Relaxed structures from a DFT study of Tl on B's site at the coherent twin boundary on (111) in BAs (F-43m); a rotation twin

They can include metastable forms, forms that only their symmetry keeps from distorting, and reference structures, such as a clean host or a free molecule. Many lattices were held, and may come from another functional. Learned potentials proposed many of the starting structures, and made any amorphous part.

A periodic cell with the fault and a point defect at one site (144 As, 143 B and 1 Tl atoms), relaxed in r2SCAN:
288
Lattice="10.1538 -5.8623 0 0 11.7246 0 0 0 33.2042" pbc="T T T"
As 10.153 -5.862 2.044
As 5.075 -2.93 2.041
As 8.461 -2.931 2.041
As 3.383 0.001 2.044
As 6.768 0 2.044
As 1.691 2.932 2.044
As 5.075 2.932 2.044
As 8.459 2.932 2.041
As -0.001 5.862 2.041
As 3.383 5.863 2.044
As 6.767 5.862 2.041
As 1.692 8.795 2.041
B 6.768 -3.908 2.724
B 1.692 -0.976 2.732
B 5.076 -0.976 2.732
B 8.462 -0.977 2.73
B -0.001 1.955 2.732
B 3.384 1.955 2.734
B 6.768 1.955 2.732
B 1.691 4.886 2.732
B 5.076 4.886 2.732
B 8.46 4.885 2.73
B -0.001 7.817 2.724
B 3.384 7.818 2.73
As 6.768 -3.908 4.787
As 10.153 -3.908 4.802
As 1.691 -0.977 4.802
As 5.076 -0.977 4.802
As 8.462 -0.978 4.798
As 3.384 1.954 4.803
As 6.769 1.954 4.802
As 1.691 4.885 4.802
As 5.076 4.885 4.802
As 8.459 4.884 4.799
As -0.001 7.816 4.787
As 3.384 7.818 4.798
B 3.384 -1.954 5.491
B 6.77 -1.959 5.481
B 1.692 0.977 5.492
B 5.076 0.977 5.492
B 8.466 0.978 5.481
B 0 3.908 5.49
B 3.384 3.908 5.492
B 6.768 3.908 5.49
B 10.152 3.903 5.481
B 1.688 6.843 5.481
B 5.08 6.843 5.481
B 8.456 6.841 5.481
As 6.774 -1.963 7.545
As 8.47 0.976 7.545
As 10.148 3.9 7.545
As 1.687 6.847 7.545
As 5.08 6.847 7.545
As 8.452 6.838 7.545
As 3.384 -1.954 7.56
As 1.687 0.974 7.562
As 5.081 0.974 7.562
As 0.001 3.907 7.56
As 3.384 3.913 7.562
As 6.768 3.907 7.56
B 5.08 -2.927 8.248
B 8.464 -2.937 8.248
B 6.791 -0.013 8.218
B 8.459 2.926 8.248
B 10.132 5.849 8.218
B 0.005 5.862 8.248
B 3.384 5.887 8.218
B 6.763 5.862 8.248
B 1.689 8.797 8.248
B 3.384 -0.003 8.254
B 1.691 2.931 8.254
B 5.078 2.931 8.254
As 5.083 -2.927 10.344
As 8.464 -2.94 10.344
As 6.805 -0.022 10.291
As 8.46 2.922 10.344
As 10.119 5.841 10.291
As 0.008 5.863 10.344
As 3.385 5.902 10.291
As 6.762 5.863 10.344
As 1.687 8.798 10.344
As 3.385 -0.007 10.35
As 1.688 2.932 10.35
As 5.082 2.933 10.351
B 6.779 -1.962 11.042
B 10.152 -1.954 11.045
B 1.639 0.945 10.98
B 5.13 0.945 10.98
B 8.472 0.97 11.042
B 6.772 3.908 11.045
B 10.144 3.901 11.042
B 3.385 3.968 10.98
B 1.692 6.849 11.042
B 5.077 6.849 11.042
B 8.452 6.833 11.042
B 3.385 9.766 11.045
As 1.398 0.805 13
As 5.373 0.805 13
As 3.385 4.247 13
As 6.809 -1.999 13.125
As 3.385 -1.949 13.118
As 8.52 0.964 13.125
As 0.006 3.903 13.118
As 6.764 3.903 13.118
As 10.115 3.863 13.125
As 8.405 6.826 13.125
As 1.675 6.893 13.125
As 5.096 6.893 13.125
B 10.067 -3.922 13.812
B 5.131 -1.049 13.812
B 8.474 -0.986 13.819
B 6.858 1.941 13.812
Tl 3.385 1.952 13.837
B 8.449 4.876 13.819
B 1.659 4.965 13.812
B 5.111 4.965 13.812
B 0 7.815 13.822
B 3.385 7.829 13.819
B 6.77 7.815 13.822
B 1.639 10.676 13.812
As 6.77 -3.91 15.901
As 5.084 -0.977 15.9
As 8.468 -0.982 15.897
As -0.001 1.947 15.901
As 6.772 1.947 15.901
As 1.697 4.888 15.9
As 5.074 4.888 15.9
As 8.457 4.88 15.897
As 0.001 7.815 15.901
As 3.386 7.822 15.897
As 1.687 10.747 15.901
As 3.385 1.953 16.279
B 5.078 -2.931 16.595
B 8.464 -2.934 16.596
B 6.776 -0.005 16.594
B 8.46 2.928 16.596
B 0.003 5.86 16.596
B 3.385 5.868 16.594
B 6.768 5.86 16.596
B 10.149 5.857 16.594
B 1.693 8.794 16.595
B 3.385 -0.049 16.677
B 1.651 2.954 16.677
B 5.119 2.953 16.677
As 8.461 -2.93 18.674
As 3.386 -0.044 18.727
As 6.772 -0.002 18.67
As 10.152 0 18.674
As 8.465 2.932 18.674
As 1.656 2.952 18.727
As 5.115 2.952 18.727
As 3.386 5.863 18.67
As 6.773 5.862 18.674
As 1.694 8.789 18.674
As 5.077 8.789 18.674
As -0.001 11.722 18.67
B 8.463 -4.884 19.362
B 6.768 -1.956 19.362
B 10.131 -1.942 19.4
B 1.688 0.973 19.374
B 5.083 0.973 19.373
B 8.462 0.978 19.362
B 3.385 3.914 19.374
B 6.794 3.921 19.4
B 1.691 6.836 19.362
B 5.08 6.837 19.362
B 3.385 9.742 19.4
B 0.003 9.769 19.362
As 8.463 -4.885 21.436
As 6.769 -1.954 21.436
As 1.69 0.975 21.443
As 5.081 0.975 21.442
As 8.462 0.977 21.436
As 3.386 3.912 21.442
As 1.693 6.838 21.436
As 5.078 6.838 21.436
As 0.002 9.77 21.436
As 10.141 -1.947 21.457
As 6.783 3.915 21.457
As 3.385 9.755 21.457
B 6.77 -3.909 22.124
B 10.151 -3.907 22.13
B 5.078 -0.981 22.13
B 8.454 -0.973 22.137
B 3.385 1.954 22.125
B 6.773 1.955 22.13
B 1.69 4.887 22.13
B 5.081 4.887 22.13
B 8.47 4.889 22.137
B 0.001 7.816 22.124
B 3.385 7.806 22.137
B 1.693 10.744 22.13
As 6.77 -3.908 24.194
As 1.692 -0.978 24.197
As 5.078 -0.978 24.197
As 8.457 -0.974 24.2
As -0.001 1.954 24.197
As 3.385 1.954 24.194
As 6.771 1.954 24.197
As 1.692 4.887 24.197
As 5.078 4.887 24.197
As 8.467 4.888 24.201
As 0.001 7.817 24.194
As 3.385 7.811 24.201
B 5.077 -2.932 24.886
B 8.461 -2.93 24.886
B 0.002 0.001 24.89
B 3.385 0 24.884
B 6.768 0.001 24.89
B 10.153 0.001 24.886
B 1.692 2.932 24.884
B 5.078 2.932 24.884
B 8.463 2.932 24.886
B 3.385 5.86 24.89
B 6.771 5.863 24.886
B 1.693 8.792 24.886
As 5.077 -2.931 26.976
As 8.461 -2.93 26.976
As 0.001 0.001 26.978
As 3.384 0.001 26.975
As 6.768 0.001 26.978
As 1.692 2.932 26.975
As 5.077 2.932 26.975
As 8.462 2.932 26.976
As -0.001 5.863 26.976
As 3.384 5.862 26.978
As 6.769 5.864 26.976
As 1.692 8.794 26.976
B 6.769 -3.907 27.67
B 1.693 -0.976 27.67
B 5.076 -0.976 27.67
B 8.461 -0.976 27.669
B 0 1.955 27.67
B 3.384 1.955 27.669
B 6.769 1.955 27.67
B 1.692 4.886 27.67
B 5.077 4.886 27.67
B 8.462 4.886 27.669
B 0 7.817 27.67
B 3.384 7.817 27.669
As 6.768 -3.907 29.735
As 1.691 -0.976 29.735
As 5.076 -0.976 29.735
As 8.461 -0.976 29.734
As -0.001 1.956 29.735
As 3.384 1.955 29.734
As 6.768 1.956 29.735
As 10.153 1.955 29.735
As 1.691 4.886 29.735
As 5.076 4.886 29.735
As 8.46 4.886 29.735
As 3.384 7.818 29.735
B 8.461 -4.884 30.422
B 3.384 -1.952 30.422
B 6.768 -1.953 30.422
B 1.692 0.978 30.422
B 5.076 0.978 30.422
B 8.461 0.978 30.422
B -0.001 3.909 30.422
B 3.384 3.91 30.422
B 6.768 3.909 30.422
B 1.692 6.841 30.422
B 5.076 6.841 30.422
B -0.001 9.772 30.422
As 8.46 -4.884 32.49
As 3.383 -1.952 32.49
As 6.768 -1.953 32.49
As 1.691 0.978 32.491
As 5.076 0.978 32.491
As 8.46 0.978 32.49
As -0.001 3.909 32.49
As 3.383 3.909 32.491
As 6.767 3.909 32.49
As 10.152 3.909 32.49
As 1.691 6.841 32.49
As 5.075 6.841 32.49
B 10.153 -5.861 33.179
B 5.075 -2.929 33.177
B 8.461 -2.93 33.177
B 3.383 0.001 33.179
B 6.768 0.001 33.179
B 1.691 2.932 33.179
B 5.076 2.932 33.179
B 8.46 2.932 33.177
B -0.001 5.863 33.177
B 3.383 5.864 33.179
B 6.768 5.863 33.177
B 1.692 8.795 33.177

A periodic cell with the fault and a point defect at one site (144 As, 143 B and 1 Tl atoms), relaxed in r2SCAN:
288
Lattice="10.1538 -5.8623 0 0 11.7246 0 0 0 33.2042" pbc="T T T"
As 3.384 -0.343 1.922
As 1.396 3.102 1.922
As 5.373 3.102 1.922
As 8.404 -2.92 2.049
As 0.006 0.003 2.044
As 6.763 0.003 2.044
As 10.115 0.043 2.049
As 8.518 2.943 2.049
As 3.384 5.855 2.044
As 6.808 5.905 2.049
As 1.673 8.738 2.049
As 5.095 8.738 2.049
B 6.769 -3.908 2.746
B 10.066 -3.896 2.737
B 5.11 -1.059 2.737
B 8.449 -0.97 2.743
B 6.857 1.966 2.737
B 8.474 4.892 2.743
B 1.638 4.955 2.737
B 5.131 4.955 2.737
B 0 7.816 2.746
B 3.384 7.802 2.743
B 1.659 10.666 2.737
Tl 3.384 1.954 2.753
As 6.769 -3.908 4.826
As 10.152 -3.902 4.825
As 5.072 -0.982 4.825
As 8.455 -0.974 4.822
As 6.771 1.96 4.825
As 1.685 4.884 4.825
As 5.083 4.884 4.825
As 8.467 4.889 4.821
As 0 7.816 4.826
As 3.384 7.809 4.822
As 1.697 10.743 4.825
As 3.384 1.954 5.197
B 8.463 -4.884 5.52
B 6.767 -1.953 5.52
B 10.147 -1.951 5.519
B 8.46 0.978 5.52
B 6.776 3.912 5.519
B 1.692 6.837 5.52
B 5.077 6.837 5.52
B 0.002 9.771 5.52
B 3.385 9.763 5.519
B 1.652 0.954 5.6
B 5.117 0.954 5.6
B 3.384 3.955 5.6
As 6.772 -1.955 7.597
As 10.152 -1.953 7.594
As 1.655 0.955 7.648
As 5.113 0.956 7.648
As 8.464 0.974 7.597
As 6.771 3.909 7.594
As 10.15 3.907 7.597
As 3.384 3.95 7.648
As 1.693 6.842 7.597
As 5.076 6.842 7.597
As 8.459 6.837 7.597
As 3.384 9.768 7.594
B 5.08 -2.93 8.287
B 8.461 -2.935 8.287
B 3.384 -0.006 8.297
B 6.793 -0.014 8.324
B 1.687 2.934 8.297
B 5.082 2.934 8.297
B 8.461 2.928 8.287
B 10.13 5.848 8.324
B 0.003 5.864 8.287
B 3.384 5.889 8.324
B 6.766 5.864 8.287
B 1.689 8.795 8.287
As 5.079 -2.93 10.382
As 8.462 -2.934 10.382
As 3.385 -0.003 10.389
As 6.781 -0.007 10.402
As 1.689 2.933 10.389
As 5.08 2.933 10.389
As 8.461 2.929 10.382
As 0.002 5.863 10.382
As 3.385 5.876 10.402
As 6.767 5.863 10.382
As 10.142 5.855 10.402
As 1.691 8.795 10.382
B 6.772 -1.959 11.084
B 10.152 -1.953 11.079
B 1.689 0.975 11.08
B 5.08 0.975 11.08
B 8.467 0.977 11.084
B 3.384 3.912 11.08
B 6.771 3.909 11.078
B 10.151 3.903 11.084
B 1.689 6.844 11.084
B 5.08 6.844 11.084
B 8.455 6.839 11.084
B 3.384 9.768 11.078
As 8.458 -4.884 13.148
As 6.77 -1.957 13.148
As 10.153 -1.954 13.144
As 1.692 0.977 13.145
As 5.078 0.977 13.145
As 8.464 0.978 13.148
As 3.385 3.909 13.145
As 6.77 3.909 13.144
As 1.69 6.841 13.148
As 5.079 6.841 13.148
As -0.001 9.767 13.148
As 3.385 9.769 13.144
B 6.769 -3.908 13.84
B 10.153 -3.908 13.832
B 5.077 -0.978 13.832
B 8.461 -0.977 13.834
B 3.384 1.954 13.832
B 6.77 1.954 13.832
B 1.691 4.886 13.832
B 5.077 4.886 13.832
B 8.461 4.885 13.834
B 0 7.816 13.84
B 3.384 7.816 13.834
B 1.692 10.746 13.832
As 6.769 -3.909 15.905
As 1.692 -0.978 15.901
As 5.077 -0.978 15.901
As 8.462 -0.978 15.902
As 0 1.954 15.901
As 3.384 1.954 15.901
As 6.769 1.954 15.901
As 1.692 4.885 15.901
As 5.077 4.885 15.901
As 8.461 4.885 15.902
As 0 7.816 15.905
As 3.384 7.816 15.902
B 5.076 -2.931 16.591
B 8.462 -2.932 16.591
B 0 0 16.589
B 3.384 0 16.589
B 6.769 0 16.589
B 1.692 2.931 16.589
B 5.077 2.931 16.589
B 8.461 2.931 16.591
B 0 5.862 16.591
B 3.384 5.862 16.589
B 6.769 5.862 16.591
B 1.692 8.793 16.591
As 5.077 -2.931 18.659
As 8.462 -2.931 18.659
As 0 0 18.658
As 3.385 0 18.658
As 6.769 0 18.658
As 1.693 2.931 18.658
As 5.077 2.931 18.658
As 8.461 2.931 18.659
As 0 5.862 18.659
As 3.385 5.862 18.658
As 6.769 5.862 18.659
As 1.693 8.793 18.659
B 8.462 -4.886 19.346
B 3.385 -1.954 19.346
B 6.769 -1.954 19.346
B 1.692 0.977 19.346
B 5.077 0.977 19.346
B 8.461 0.977 19.346
B 0 3.908 19.346
B 3.385 3.908 19.346
B 6.769 3.908 19.346
B 1.692 6.839 19.346
B 5.077 6.839 19.346
B 0 9.77 19.346
As 8.462 -4.885 21.415
As 3.385 -1.954 21.414
As 6.769 -1.954 21.415
As 1.693 0.977 21.415
As 5.077 0.977 21.415
As 8.462 0.977 21.415
As 0 3.908 21.414
As 3.385 3.908 21.415
As 6.769 3.908 21.414
As 1.693 6.839 21.415
As 5.077 6.839 21.415
As 0 9.77 21.415
B 6.769 -3.909 22.102
B 1.693 -0.978 22.102
B 5.076 -0.978 22.102
B 8.462 -0.977 22.102
B 0 1.954 22.102
B 3.385 1.954 22.103
B 6.769 1.954 22.102
B 1.692 4.884 22.102
B 5.077 4.884 22.102
B 8.461 4.885 22.102
B 0 7.816 22.102
B 3.385 7.816 22.102
As 6.77 -3.909 24.169
As 1.694 -0.978 24.169
As 5.076 -0.978 24.169
As 8.462 -0.977 24.169
As 0.001 1.955 24.169
As 3.385 1.954 24.171
As 6.769 1.955 24.169
As 1.692 4.884 24.169
As 5.078 4.884 24.169
As 8.462 4.885 24.169
As 0 7.816 24.169
As 3.385 7.816 24.169
B 5.077 -2.932 24.859
B 8.461 -2.932 24.859
B 0.002 0.001 24.855
B 3.385 0 24.86
B 6.768 0.001 24.855
B 1.693 2.931 24.86
B 5.077 2.931 24.86
B 8.462 2.931 24.859
B 0 5.862 24.859
B 3.385 5.86 24.855
B 6.769 5.862 24.859
B 1.692 8.793 24.859
As 8.46 -2.931 26.95
As 0.004 0.002 26.942
As 6.765 0.002 26.942
As 10.152 0 26.95
As 8.463 2.932 26.95
As 3.385 5.858 26.942
As 6.771 5.863 26.95
As 1.693 8.792 26.95
As 5.077 8.792 26.95
As 3.385 0 26.952
As 1.693 2.931 26.952
As 5.077 2.931 26.951
B 6.769 -3.908 27.646
B 1.692 -0.977 27.642
B 5.078 -0.977 27.642
B 8.454 -0.972 27.634
B 0 1.954 27.642
B 3.385 1.954 27.649
B 6.77 1.954 27.642
B 1.693 4.885 27.642
B 5.077 4.885 27.642
B 8.47 4.89 27.634
B 0 7.816 27.646
B 3.385 7.807 27.634
As 6.769 -3.909 29.714
As 10.152 -3.906 29.708
As 5.075 -0.98 29.708
As 8.447 -0.969 29.694
As 3.384 1.954 29.719
As 6.771 1.957 29.708
As 1.689 4.885 29.708
As 5.08 4.885 29.708
As 8.476 4.893 29.694
As 0 7.816 29.714
As 3.384 7.8 29.694
As 1.694 10.744 29.708
B 8.464 -4.883 30.401
B 6.765 -1.953 30.401
B 10.131 -1.941 30.367
B 1.691 0.976 30.406
B 5.078 0.976 30.406
B 8.459 0.98 30.401
B 3.385 3.91 30.406
B 6.792 3.921 30.367
B 1.691 6.835 30.401
B 5.078 6.835 30.401
B 3.385 9.744 30.367
B 0.004 9.771 30.401
As 10.119 -1.934 32.421
As 6.804 3.928 32.42
As 3.384 9.73 32.421
As 8.464 -4.88 32.475
As 6.763 -1.955 32.475
As 1.687 0.974 32.48
As 5.082 0.974 32.48
As 8.458 0.983 32.475
As 3.384 3.914 32.48
As 1.689 6.834 32.475
As 5.08 6.834 32.475
As 0.006 9.77 32.475
B 3.385 -0.062 33.102
B 1.639 2.962 33.102
B 5.13 2.962 33.102
B 8.452 -2.926 33.167
B 6.771 -0.001 33.172
B 10.145 0.006 33.167
B 8.471 2.936 33.167
B 3.385 5.865 33.172
B 6.778 5.868 33.167
B 10.152 5.861 33.172
B 1.692 8.783 33.167
B 5.077 8.783 33.167

A periodic cell with the fault and a point defect at one site (144 As, 143 B and 1 Tl atoms), relaxed in r2SCAN:
288
Lattice="10.1538 -5.8623 0 0 11.7246 0 0 0 33.2042" pbc="T T T"
As 5.071 -2.927 2.058
As 8.455 -2.932 2.062
As 3.386 0.007 2.062
As 6.769 0.001 2.062
As 1.698 2.93 2.062
As 5.082 2.935 2.059
As 8.466 2.927 2.062
As 0 5.856 2.058
As 3.384 5.863 2.062
As 6.767 5.869 2.062
As 1.687 8.79 2.062
As -0.001 0.001 2.437
B 6.763 -3.904 2.756
B 1.733 -1 2.838
B 5.075 -0.975 2.757
B 8.461 -0.979 2.757
B 0 2.002 2.838
B 3.39 1.958 2.756
B 6.771 1.956 2.757
B 1.693 4.884 2.757
B 5.078 4.888 2.757
B 8.42 4.862 2.838
B 0 7.81 2.756
B 3.382 7.818 2.757
As 6.767 -3.907 4.832
As 5.079 -0.979 4.836
As 8.462 -0.974 4.836
As 3.387 1.955 4.832
As 6.766 1.954 4.836
As 1.692 4.888 4.836
As 5.075 4.884 4.836
As 0 7.814 4.832
As 3.388 7.816 4.836
As 1.729 -0.998 4.889
As 0 1.997 4.889
As 8.425 4.864 4.889
B 8.456 -4.882 5.535
B 6.772 -1.953 5.524
B 1.698 0.981 5.535
B 5.077 0.975 5.524
B 8.46 0.979 5.524
B 3.383 3.909 5.524
B 1.694 6.841 5.524
B 5.078 6.837 5.524
B 0 9.764 5.535
B 3.408 -1.967 5.56
B 0 3.936 5.56
B 6.746 3.895 5.56
As 8.459 -4.884 7.603
As 3.399 -1.962 7.616
As 6.771 -1.954 7.596
As 1.696 0.979 7.603
As 5.077 0.976 7.596
As 8.462 0.978 7.596
As 0.001 3.923 7.615
As 3.384 3.908 7.596
As 6.757 3.9 7.615
As 1.694 6.84 7.596
As 5.078 6.838 7.596
As 0.001 9.766 7.603
B 5.086 -2.936 8.298
B 8.463 -2.927 8.291
B 0.001 0 8.286
B 3.389 -0.002 8.291
B 6.77 0 8.286
B 1.693 2.935 8.291
B 5.07 2.926 8.298
B 8.459 2.929 8.291
B 0.001 5.871 8.298
B 3.386 5.862 8.286
B 6.767 5.86 8.291
B 1.697 8.791 8.291
As 5.083 -2.934 10.385
As 8.463 -2.93 10.381
As 0.002 0 10.378
As 3.387 -0.001 10.381
As 6.771 0 10.379
As 1.694 2.932 10.381
As 5.074 2.928 10.385
As 8.462 2.93 10.381
As 0.002 5.867 10.385
As 3.386 5.862 10.379
As 6.77 5.862 10.381
As 1.695 8.792 10.381
B 8.463 -4.886 11.073
B 3.388 -1.956 11.074
B 6.772 -1.954 11.076
B 1.694 0.977 11.073
B 5.078 0.975 11.076
B 8.462 0.977 11.076
B 0.001 3.91 11.074
B 3.385 3.908 11.076
B 6.769 3.907 11.074
B 1.695 6.839 11.076
B 5.078 6.837 11.076
B 0.002 9.77 11.073
As 8.464 -4.886 13.138
As 3.387 -1.955 13.139
As 6.772 -1.954 13.14
As 1.694 0.976 13.138
As 5.079 0.976 13.14
As 8.462 0.977 13.14
As 0.002 3.908 13.139
As 3.386 3.908 13.14
As 6.771 3.907 13.139
As 1.695 6.839 13.14
As 5.079 6.838 13.14
As 0.002 9.77 13.138
B 6.771 -3.909 13.826
B 1.694 -0.978 13.826
B 5.079 -0.978 13.827
B 8.464 -0.977 13.827
B 0.002 1.954 13.826
B 3.386 1.953 13.826
B 6.771 1.954 13.827
B 1.694 4.885 13.827
B 5.079 4.884 13.827
B 8.463 4.884 13.826
B 0.002 7.816 13.826
B 3.387 7.816 13.827
As 6.771 -3.909 15.895
As 1.694 -0.978 15.895
As 5.079 -0.978 15.895
As 8.464 -0.978 15.895
As 0.002 1.954 15.895
As 3.386 1.954 15.895
As 6.771 1.954 15.895
As 1.694 4.885 15.895
As 5.079 4.885 15.895
As 8.463 4.885 15.895
As 0.002 7.816 15.895
As 3.387 7.816 15.895
B 5.079 -2.932 16.583
B 8.463 -2.932 16.583
B 0.002 -0.001 16.583
B 3.386 -0.001 16.583
B 6.771 -0.001 16.583
B 1.694 2.93 16.583
B 5.079 2.931 16.583
B 8.463 2.931 16.583
B 0.002 5.862 16.583
B 3.386 5.862 16.583
B 6.771 5.862 16.583
B 1.694 8.793 16.583
As 5.078 -2.931 18.651
As 8.463 -2.931 18.652
As 0.001 0 18.652
As 3.386 0 18.651
As 6.77 0 18.651
As 1.694 2.931 18.651
As 5.079 2.931 18.651
As 8.463 2.931 18.651
As 0.001 5.862 18.651
As 3.386 5.862 18.651
As 6.771 5.862 18.651
As 1.693 8.793 18.651
B 8.463 -4.885 19.34
B 3.385 -1.954 19.34
B 6.77 -1.955 19.339
B 1.693 0.977 19.34
B 5.078 0.977 19.338
B 8.463 0.977 19.338
B 0.001 3.907 19.339
B 3.386 3.908 19.338
B 6.771 3.908 19.339
B 1.693 6.839 19.338
B 5.078 6.84 19.338
B 0.001 9.77 19.34
As 8.462 -4.885 21.409
As 3.385 -1.953 21.408
As 6.769 -1.954 21.406
As 1.693 0.978 21.409
As 5.078 0.978 21.406
As 8.463 0.977 21.406
As 0.001 3.908 21.408
As 3.386 3.908 21.406
As 6.771 3.909 21.408
As 1.692 6.839 21.406
As 5.077 6.841 21.406
As 0.001 9.771 21.409
B 6.769 -3.908 22.096
B 1.692 -0.976 22.097
B 5.077 -0.975 22.093
B 8.46 -0.978 22.093
B 0 1.954 22.097
B 3.386 1.955 22.096
B 6.771 1.954 22.093
B 1.694 4.885 22.093
B 5.077 4.887 22.093
B 8.463 4.886 22.097
B 0 7.816 22.096
B 3.383 7.816 22.093
As 6.767 -3.906 24.164
As 1.691 -0.976 24.165
As 5.076 -0.974 24.159
As 8.46 -0.978 24.159
As 0 1.954 24.165
As 3.387 1.956 24.164
As 6.772 1.954 24.159
As 1.694 4.884 24.159
As 5.078 4.889 24.159
As 8.462 4.887 24.165
As 0 7.815 24.164
As 3.382 7.817 24.159
B 5.069 -2.926 24.844
B 5.084 2.936 24.844
B 0 5.855 24.844
B 8.461 -2.93 24.852
B -0.001 0.001 24.859
B 3.384 0.001 24.852
B 6.769 0.001 24.853
B 1.692 2.932 24.852
B 8.461 2.932 24.852
B 3.384 5.863 24.853
B 6.768 5.863 24.852
B 1.692 8.794 24.852
As 5.061 -2.922 26.929
As 8.456 -2.93 26.943
As 3.386 0.005 26.943
As 6.768 0.001 26.947
As 1.696 2.932 26.943
As 5.091 2.941 26.928
As 8.463 2.929 26.943
As -0.001 5.847 26.929
As 3.384 5.863 26.947
As 6.766 5.868 26.943
As 1.689 8.791 26.943
As -0.001 0.001 26.954
B 6.745 -3.893 27.609
B 1.693 -0.976 27.645
B 5.074 -0.973 27.64
B 8.459 -0.979 27.64
B -0.001 1.957 27.646
B 3.407 1.969 27.609
B 6.773 1.956 27.64
B 1.693 4.883 27.64
B 5.079 4.89 27.64
B 8.459 4.886 27.646
B -0.001 7.791 27.609
B 3.38 7.818 27.64
As 6.734 -3.887 29.659
As 10.153 -3.901 29.717
As 1.696 -0.979 29.716
As 5.073 -0.97 29.712
As 8.457 -0.981 29.712
As 3.418 1.975 29.659
As 6.775 1.955 29.712
As 1.695 4.881 29.712
As 5.079 4.892 29.712
As 8.455 4.884 29.717
As -0.001 7.778 29.659
As 3.377 7.817 29.712
B 8.407 -4.853 30.339
B 1.744 1.009 30.339
B -0.001 9.71 30.339
B 3.386 -1.954 30.408
B 6.759 -1.947 30.404
B 5.085 0.983 30.404
B 8.46 0.968 30.404
B -0.001 3.912 30.408
B 3.393 3.915 30.404
B 6.766 3.908 30.408
B 1.692 6.83 30.404
B 5.066 6.845 30.404
As 8.164 -4.713 32.364
As 1.987 1.149 32.363
As 10.153 3.568 32.364
As 3.378 -1.95 32.484
As 6.73 -1.91 32.49
As 8.442 0.923 32.49
As 5.133 0.99 32.49
As -0.001 3.903 32.484
As 6.774 3.913 32.484
As 3.423 3.953 32.49
As 1.71 6.786 32.49
As 5.019 6.852 32.49
Tl 10.153 -5.861 33.198
B 5.064 -2.923 33.184
B 8.407 -2.86 33.178
B 3.471 0.013 33.178
B 6.768 0.001 33.187
B 5.089 2.939 33.184
B 8.427 2.851 33.178
B 1.746 3.002 33.178
B -0.001 5.85 33.184
B 3.384 5.863 33.187
B 6.681 5.875 33.178
B 1.725 8.714 33.178
